Relaxed structures: Pm-3m NdCd(100) on P63/m Si3N4(10-10)

6 cells of NdCd(100) on 4 of Si3N4(10-10), with [010] along [1-210]; the film is strained by +1.2% and −0.6% in the plane and −0.6% along its normal. The learned potential PET-MAD placed the film on the substrate, for up to three pairs of terminations. DFT then relaxed up to 6 Å on each side of the interface, with the rest of the substrate held and the rest of the film rigid, and the same atoms of each slab alone.

The interface (24 Cd, 96 N, 24 Nd and 72 Si atoms), relaxed in r2SCAN+rVV10:
216
Lattice="0 7.5971 0 -11.6109 0 0 0 0 48" pbc="T T F"
N -9.431 3.792 7.12
N -6.529 3.792 7.12
N -3.626 3.792 7.12
N -0.723 3.792 7.12
N -9.435 6.566 7.237
N -6.533 6.566 7.237
N -3.63 6.566 7.237
N -0.727 6.566 7.237
Si -10.887 7.366 7.299
Si -7.984 7.366 7.299
Si -5.082 7.366 7.299
Si -2.179 7.366 7.299
N -10.886 1.39 7.421
N -7.983 1.39 7.421
N -5.08 1.39 7.421
N -2.178 1.39 7.421
Si -9.434 2.332 7.825
Si -6.531 2.332 7.825
Si -3.629 2.332 7.825
Si -0.726 2.332 7.825
Si -9.433 5.009 8.193
Si -6.53 5.009 8.193
Si -3.628 5.009 8.193
Si -0.725 5.009 8.193
N -10.885 5.274 9.148
N -7.982 5.274 9.148
N -5.079 5.274 9.148
N -2.177 5.274 9.148
N -9.434 2.349 9.582
N -6.531 2.349 9.582
N -3.628 2.349 9.582
N -0.725 2.349 9.582
Si -10.885 2.409 10.525
Si -7.982 2.409 10.525
Si -5.079 2.409 10.525
Si -2.177 2.409 10.525
Si -10.887 5.399 10.885
Si -7.984 5.399 10.885
Si -5.081 5.399 10.885
Si -2.179 5.399 10.885
N -9.436 6.233 11.327
N -6.533 6.233 11.327
N -3.63 6.233 11.327
N -0.728 6.233 11.327
N -10.886 1.015 11.543
N -7.983 1.015 11.543
N -5.08 1.015 11.543
N -2.177 1.015 11.543
N -10.886 3.803 11.549
N -7.983 3.803 11.549
N -5.08 3.803 11.549
N -2.177 3.803 11.549
Si -9.434 0.215 12.036
Si -6.531 0.215 12.036
Si -3.628 0.215 12.036
Si -0.726 0.215 12.036
Si -10.885 3.583 13.271
Si -7.982 3.583 13.271
Si -5.08 3.583 13.271
Si -2.177 3.583 13.271
N -9.434 0 13.75
N -6.531 0 13.75
N -3.628 0 13.75
N -0.726 0 13.75
N -9.434 2.776 13.771
N -6.531 2.776 13.771
N -3.628 2.776 13.771
N -0.726 2.776 13.771
N -10.885 5.169 13.972
N -7.982 5.169 13.972
N -5.08 5.169 13.972
N -2.177 5.169 13.972
Si -9.434 6.005 14.421
Si -6.531 6.005 14.421
Si -3.628 6.005 14.421
Si -0.726 6.005 14.421
Si -9.434 1.377 14.794
Si -6.531 1.377 14.794
Si -3.628 1.377 14.794
Si -0.726 1.377 14.794
N -10.885 1.406 15.742
N -7.982 1.406 15.742
N -5.08 1.406 15.742
N -2.177 1.406 15.742
N -9.434 6.191 16.144
N -6.531 6.191 16.144
N -3.628 6.191 16.144
N -0.726 6.191 16.144
Si -10.885 6.22 17.093
Si -7.982 6.22 17.093
Si -5.08 6.22 17.093
Si -2.177 6.22 17.093
Si -10.885 1.592 17.465
Si -7.982 1.592 17.465
Si -5.08 1.592 17.465
Si -2.177 1.592 17.465
N -9.434 2.428 17.915
N -6.531 2.428 17.915
N -3.628 2.428 17.915
N -0.726 2.428 17.915
N -10.885 0 18.136
N -7.982 0 18.136
N -5.08 0 18.136
N -2.177 0 18.136
N -10.885 4.821 18.116
N -7.982 4.821 18.116
N -5.08 4.821 18.116
N -2.177 4.821 18.116
Si -9.434 4.014 18.615
Si -6.531 4.014 18.615
Si -3.628 4.014 18.615
Si -0.726 4.014 18.615
Si -10.885 7.382 19.851
Si -7.982 7.382 19.851
Si -5.08 7.382 19.851
Si -2.177 7.382 19.851
N -9.436 3.826 20.332
N -6.528 3.826 20.327
N -3.631 3.828 20.334
N -0.723 3.83 20.335
N -9.436 6.588 20.388
N -6.531 6.586 20.377
N -3.626 6.588 20.396
N -0.727 6.588 20.405
N -10.884 1.394 20.474
N -7.98 1.39 20.478
N -5.082 1.391 20.482
N -2.177 1.394 20.47
Si -9.431 2.212 20.936
Si -6.533 2.215 20.937
Si -3.628 2.214 20.935
Si -0.726 2.215 20.936
Si -9.439 5.183 21.416
Si -6.527 5.186 21.4
Si -3.623 5.181 21.429
Si -0.728 5.177 21.441
N -10.878 5.198 22.41
N -7.974 5.22 22.371
N -5.089 5.222 22.385
N -2.181 5.179 22.426
N -0.724 2.343 22.642
N -9.421 2.362 22.641
N -6.537 2.374 22.644
N -3.633 2.357 22.64
Si -10.872 2.289 23.566
Si -2.184 2.271 23.571
Si -7.98 2.376 23.597
Si -5.086 2.352 23.575
Si -7.962 5.147 24.106
Si -5.106 5.131 24.131
Si -2.191 5.027 24.192
Si -10.861 5.063 24.171
N -2.165 0.7 24.323
N -10.895 0.742 24.371
N -5.06 0.826 24.435
N -7.995 0.857 24.469
N -3.64 5.914 24.727
N -9.413 5.951 24.702
N -6.537 6.01 24.746
N -2.191 3.438 24.812
N -10.868 3.48 24.772
N -7.983 3.602 24.776
N -5.08 3.571 24.754
N -0.724 5.859 24.761
Si -0.73 0.011 25.041
Si -3.6 0.047 25.065
Si -9.456 0.071 25.106
Si -6.522 0.153 25.187
Nd -0.626 2.529 26.496
Nd -4.467 2.287 26.688
Nd -8.314 2.202 26.765
Nd -8.32 5.756 27.109
Nd -4.422 5.834 27.239
Nd -0.62 6.005 27.446
Cd -10.194 0.403 28.9
Cd -6.399 0.374 28.883
Cd -2.585 0.466 28.905
Cd -6.389 3.825 28.927
Cd -2.562 3.839 28.921
Cd -10.235 3.86 28.893
Nd -0.571 2.121 30.784
Nd -8.33 5.953 30.773
Nd -4.457 5.963 30.794
Nd -0.59 5.99 30.8
Nd -8.322 2.115 30.879
Nd -4.478 2.115 30.868
Cd -10.263 0.237 32.715
Cd -6.392 0.237 32.715
Cd -2.522 0.237 32.715
Cd -10.263 4.036 32.715
Cd -6.392 4.036 32.715
Cd -2.522 4.036 32.715
Nd -8.328 2.136 34.615
Nd -4.457 2.136 34.615
Nd -0.587 2.136 34.615
Nd -8.328 5.935 34.615
Nd -4.457 5.935 34.615
Nd -0.587 5.935 34.615
Cd -10.257 0.237 36.63
Cd -6.386 0.237 36.63
Cd -2.516 0.237 36.63
Cd -10.257 4.036 36.63
Cd -6.386 4.036 36.63
Cd -2.516 4.036 36.63
Nd -8.324 2.13 38.648
Nd -4.454 2.13 38.648
Nd -0.584 2.13 38.648
Nd -8.324 5.928 38.648
Nd -4.454 5.928 38.648
Nd -0.584 5.928 38.648
Cd -10.257 0.23 40.546
Cd -6.387 0.23 40.546
Cd -2.517 0.23 40.546
Cd -10.257 4.028 40.546
Cd -6.387 4.028 40.546
Cd -2.517 4.028 40.546

The strained slab of Pm-3m NdCd(100) alone (24 Cd and 24 Nd atoms), relaxed in r2SCAN+rVV10:
48
Lattice="0 7.5971 0 -11.6109 0 0 0 0 26.88" pbc="T T F"
Nd -8.285 2.296 6.867
Nd -4.416 2.296 6.874
Nd -0.543 2.296 6.871
Nd -8.286 6.099 6.874
Nd -4.417 6.099 6.877
Nd -0.541 6.099 6.875
Cd -10.218 0.403 8.618
Cd -6.353 0.402 8.618
Cd -2.478 0.401 8.615
Cd -10.218 4.194 8.61
Cd -6.353 4.194 8.61
Cd -2.478 4.196 8.607
Nd -8.285 2.3 10.594
Nd -4.415 2.3 10.592
Nd -0.545 2.3 10.593
Nd -8.286 6.096 10.592
Nd -4.416 6.096 10.591
Nd -0.544 6.096 10.591
Cd -10.221 0.4 12.483
Cd -6.35 0.4 12.483
Cd -2.48 0.4 12.483
Cd -10.221 4.198 12.483
Cd -6.35 4.198 12.483
Cd -2.48 4.198 12.483
Nd -8.286 2.299 14.382
Nd -4.415 2.299 14.382
Nd -0.545 2.299 14.382
Nd -8.286 6.098 14.382
Nd -4.415 6.098 14.382
Nd -0.545 6.098 14.382
Cd -10.215 0.4 16.397
Cd -6.344 0.4 16.397
Cd -2.474 0.4 16.397
Cd -10.215 4.199 16.397
Cd -6.344 4.199 16.397
Cd -2.474 4.199 16.397
Nd -8.283 2.292 18.416
Nd -4.412 2.292 18.416
Nd -0.542 2.292 18.416
Nd -8.283 6.091 18.416
Nd -4.412 6.091 18.416
Nd -0.542 6.091 18.416
Cd -10.215 0.392 20.313
Cd -6.345 0.392 20.313
Cd -2.475 0.392 20.313
Cd -10.215 4.191 20.313
Cd -6.345 4.191 20.313
Cd -2.475 4.191 20.313

The interface (24 Cd, 96 N, 24 Nd and 72 Si atoms), relaxed in r2SCAN+rVV10:
216
Lattice="0 7.5971 0 -11.6109 0 0 0 0 48" pbc="T T F"
N -9.431 3.792 7.363
N -6.529 3.792 7.363
N -3.626 3.792 7.363
N -0.723 3.792 7.363
N -9.435 6.566 7.481
N -6.533 6.566 7.481
N -3.63 6.566 7.481
N -0.727 6.566 7.481
Si -10.887 7.366 7.542
Si -7.984 7.366 7.542
Si -5.082 7.366 7.542
Si -2.179 7.366 7.542
N -10.886 1.39 7.664
N -7.983 1.39 7.664
N -5.08 1.39 7.664
N -2.178 1.39 7.664
Si -9.434 2.332 8.069
Si -6.531 2.332 8.069
Si -3.629 2.332 8.069
Si -0.726 2.332 8.069
Si -9.433 5.009 8.437
Si -6.53 5.009 8.437
Si -3.628 5.009 8.437
Si -0.725 5.009 8.437
N -10.885 5.274 9.392
N -7.982 5.274 9.392
N -5.079 5.274 9.392
N -2.177 5.274 9.392
N -9.434 2.349 9.825
N -6.531 2.349 9.825
N -3.628 2.349 9.825
N -0.725 2.349 9.825
Si -10.885 2.409 10.768
Si -7.982 2.409 10.768
Si -5.079 2.409 10.768
Si -2.177 2.409 10.768
Si -10.887 5.399 11.128
Si -7.984 5.399 11.128
Si -5.081 5.399 11.128
Si -2.179 5.399 11.128
N -9.436 6.233 11.571
N -6.533 6.233 11.571
N -3.63 6.233 11.571
N -0.728 6.233 11.571
N -10.886 1.015 11.787
N -7.983 1.015 11.787
N -5.08 1.015 11.787
N -2.177 1.015 11.787
N -10.886 3.803 11.792
N -7.983 3.803 11.792
N -5.08 3.803 11.792
N -2.177 3.803 11.792
Si -9.434 0.215 12.279
Si -6.531 0.215 12.279
Si -3.628 0.215 12.279
Si -0.726 0.215 12.279
Si -10.885 3.583 13.515
Si -7.982 3.583 13.515
Si -5.08 3.583 13.515
Si -2.177 3.583 13.515
N -9.434 0 13.994
N -6.531 0 13.994
N -3.628 0 13.994
N -0.726 0 13.994
N -9.434 2.776 14.014
N -6.531 2.776 14.014
N -3.628 2.776 14.014
N -0.726 2.776 14.014
N -10.885 5.169 14.215
N -7.982 5.169 14.215
N -5.08 5.169 14.215
N -2.177 5.169 14.215
Si -9.434 6.005 14.665
Si -6.531 6.005 14.665
Si -3.628 6.005 14.665
Si -0.726 6.005 14.665
Si -9.434 1.377 15.037
Si -6.531 1.377 15.037
Si -3.628 1.377 15.037
Si -0.726 1.377 15.037
N -10.885 1.406 15.986
N -7.982 1.406 15.986
N -5.08 1.406 15.986
N -2.177 1.406 15.986
N -9.434 6.191 16.388
N -6.531 6.191 16.388
N -3.628 6.191 16.388
N -0.726 6.191 16.388
Si -10.885 6.22 17.336
Si -7.982 6.22 17.336
Si -5.08 6.22 17.336
Si -2.177 6.22 17.336
Si -10.885 1.592 17.709
Si -7.982 1.592 17.709
Si -5.08 1.592 17.709
Si -2.177 1.592 17.709
N -9.434 2.428 18.158
N -6.531 2.428 18.158
N -3.628 2.428 18.158
N -0.726 2.428 18.158
N -10.885 0 18.38
N -7.982 0 18.38
N -5.08 0 18.38
N -2.177 0 18.38
N -10.885 4.821 18.359
N -7.982 4.821 18.359
N -5.08 4.821 18.359
N -2.177 4.821 18.359
Si -9.434 4.014 18.858
Si -6.531 4.014 18.858
Si -3.628 4.014 18.858
Si -0.726 4.014 18.858
Si -10.885 7.382 20.094
Si -7.982 7.382 20.094
Si -5.08 7.382 20.094
Si -2.177 7.382 20.094
N -9.424 3.782 20.57
N -6.527 3.783 20.589
N -3.636 3.779 20.583
N -0.73 3.781 20.563
N -9.43 6.57 20.56
N -6.531 6.566 20.568
N -3.632 6.567 20.563
N -0.728 6.572 20.554
N -10.881 1.364 20.808
N -7.973 1.358 20.823
N -5.08 1.356 20.832
N -2.183 1.361 20.811
Si -9.426 2.195 21.273
Si -6.527 2.192 21.302
Si -3.63 2.19 21.297
Si -0.729 2.195 21.261
Si -9.427 5.179 21.58
Si -6.527 5.181 21.602
Si -3.634 5.179 21.592
Si -0.729 5.179 21.571
N -10.884 5.242 22.483
N -7.98 5.239 22.537
N -2.179 5.236 22.505
N -5.079 5.236 22.554
N -3.634 2.33 23.041
N -9.414 2.361 23
N -0.736 2.366 22.979
N -6.527 2.346 23.053
Si -10.895 2.507 23.929
Si -7.996 2.51 24.001
Si -5.073 2.504 24.02
Si -2.154 2.509 23.979
Si -10.899 5.423 24.192
Si -2.167 5.422 24.224
Si -7.997 5.434 24.26
Si -5.076 5.435 24.278
N -9.45 6.319 24.646
N -0.725 6.318 24.582
N -6.537 6.325 24.711
N -3.617 6.327 24.678
N -10.921 3.894 24.861
N -2.176 3.897 24.918
N -10.889 1.121 25
N -8.022 3.896 24.983
N -5.083 3.892 25.006
N -2.132 1.132 25.126
N -7.998 1.142 25.17
N -5.064 1.146 25.212
Si -0.68 0.191 25.438
Si -9.472 0.243 25.477
Si -3.583 0.249 25.529
Si -6.54 0.255 25.569
Cd -6.632 3.751 26.734
Cd -3.379 3.768 26.69
Cd -9.891 3.853 26.701
Cd -10.466 6.659 27.603
Cd -6.529 6.409 27.737
Cd -3.308 6.462 27.702
Nd -1.158 1.263 28.133
Nd -8.498 1.291 28.344
Nd -4.901 1.319 28.288
Nd -0.903 4.699 28.913
Nd -8.656 4.669 29.412
Nd -4.83 4.5 29.462
Cd -10.727 6.984 30.517
Cd -6.728 6.946 30.645
Cd -2.777 6.879 30.58
Cd -10.744 2.487 30.69
Cd -2.703 2.518 30.791
Cd -6.796 2.477 30.923
Nd -8.679 0.827 32.704
Nd -4.809 0.827 32.704
Nd -0.938 0.827 32.704
Nd -8.679 4.626 32.704
Nd -4.809 4.626 32.704
Nd -0.938 4.626 32.704
Cd -10.614 2.727 34.603
Cd -6.744 2.727 34.603
Cd -2.873 2.727 34.603
Cd -10.614 6.525 34.603
Cd -6.744 6.525 34.603
Cd -2.873 6.525 34.603
Nd -8.68 0.827 36.599
Nd -4.81 0.827 36.599
Nd -0.94 0.827 36.599
Nd -8.68 4.626 36.599
Nd -4.81 4.626 36.599
Nd -0.94 4.626 36.599
Cd -10.613 2.722 38.673
Cd -6.743 2.722 38.673
Cd -2.873 2.722 38.673
Cd -10.613 6.52 38.673
Cd -6.743 6.52 38.673
Cd -2.873 6.52 38.673
Nd -8.679 0.82 40.493
Nd -4.809 0.82 40.493
Nd -0.939 0.82 40.493
Nd -8.679 4.618 40.493
Nd -4.809 4.618 40.493
Nd -0.939 4.618 40.493

The strained slab of Pm-3m NdCd(100) alone (24 Cd and 24 Nd atoms), relaxed in r2SCAN+rVV10:
48
Lattice="0 7.5971 0 -11.6109 0 0 0 0 26.88" pbc="T T F"
Cd -10.825 2.764 6.779
Cd -6.955 2.764 6.779
Cd -3.085 2.764 6.779
Cd -10.825 6.562 6.779
Cd -6.955 6.562 6.779
Cd -3.085 6.562 6.779
Nd -8.89 0.864 8.636
Nd -5.02 0.864 8.636
Nd -1.15 0.864 8.636
Nd -8.89 4.663 8.636
Nd -5.02 4.663 8.636
Nd -1.15 4.663 8.636
Cd -10.826 2.765 10.59
Cd -6.955 2.765 10.59
Cd -3.085 2.765 10.59
Cd -10.826 6.563 10.59
Cd -6.955 6.563 10.59
Cd -3.085 6.563 10.59
Nd -8.891 0.866 12.513
Nd -5.021 0.866 12.513
Nd -1.151 0.866 12.513
Nd -8.891 4.665 12.513
Nd -5.021 4.665 12.513
Nd -1.151 4.665 12.513
Cd -10.827 2.765 14.412
Cd -6.956 2.765 14.412
Cd -3.086 2.765 14.412
Cd -10.827 6.564 14.412
Cd -6.956 6.564 14.412
Cd -3.086 6.564 14.412
Nd -8.893 0.866 16.408
Nd -5.022 0.866 16.408
Nd -1.152 0.866 16.408
Nd -8.893 4.665 16.408
Nd -5.022 4.665 16.408
Nd -1.152 4.665 16.408
Cd -10.826 2.761 18.482
Cd -6.955 2.761 18.482
Cd -3.085 2.761 18.482
Cd -10.826 6.559 18.482
Cd -6.955 6.559 18.482
Cd -3.085 6.559 18.482
Nd -8.892 0.859 20.303
Nd -5.022 0.859 20.303
Nd -1.151 0.859 20.303
Nd -8.892 4.657 20.303
Nd -5.022 4.657 20.303
Nd -1.151 4.657 20.303
